Relaxed surfaces of Se5Ga6S4 (Pmmn)

Miller indices refer to the conventional cell with roughly a = 11.1 Å, b = 12.2 Å, c = 5.2 Å. A slab's termination, or an adsorbate's site, needn't be the most stable one. Unless it was free, the lattice is the bulk crystal's, which may come from another functional.

A (001) slab (24 Ga, 16 S and 20 Se atoms), relaxed in r2SCAN+rVV10:
60
Lattice="11.1858 0 0 0 12.1013 0 0 0 22.6816" pbc="T T F"
Se 2.796 3.025 6.906
Se 6.51 3.025 6.916
Se 10.269 3.025 6.916
Se 2.796 7.007 7.23
Se 2.796 11.145 7.23
S 6.561 6.92 7.425
S 10.218 6.92 7.425
S 6.561 11.232 7.425
S 10.218 11.232 7.425
Ga 2.796 1.253 8.398
Ga 6.501 1.275 8.438
Ga 10.278 1.275 8.438
Ga 2.796 4.798 8.398
Ga 6.501 4.776 8.438
Ga 10.278 4.776 8.438
Ga 0.902 7.319 8.773
Ga 4.691 7.319 8.773
Ga 8.389 7.301 8.835
Ga 0.902 10.833 8.773
Ga 4.691 10.833 8.773
Ga 8.389 10.851 8.835
S 0.96 0.862 9.795
S 4.633 0.862 9.795
S 0.96 5.188 9.795
S 4.633 5.188 9.795
Se 8.389 0.951 9.984
Se 8.389 5.1 9.984
Se 0.905 9.076 10.287
Se 4.688 9.076 10.287
Se 8.389 9.076 10.323
Se 2.796 3.025 12.359
Se 6.498 3.025 12.395
Se 10.281 3.025 12.395
Se 2.796 7.001 12.697
Se 2.796 11.151 12.697
S 6.553 6.913 12.887
S 10.226 6.913 12.887
S 6.553 11.239 12.887
S 10.226 11.239 12.887
Ga 2.796 1.25 13.847
Ga 2.796 4.8 13.847
Ga 6.495 1.269 13.909
Ga 10.284 1.269 13.909
Ga 6.495 4.782 13.909
Ga 10.284 4.782 13.909
Ga 0.908 7.326 14.244
Ga 4.685 7.326 14.244
Ga 0.908 10.826 14.244
Ga 4.685 10.826 14.244
Ga 8.389 7.304 14.284
Ga 8.389 10.848 14.284
S 0.968 0.869 15.257
S 4.625 0.869 15.257
S 0.968 5.181 15.257
S 4.625 5.181 15.257
Se 8.389 0.956 15.452
Se 8.389 5.094 15.452
Se 0.917 9.076 15.766
Se 4.676 9.076 15.766
Se 8.389 9.076 15.775
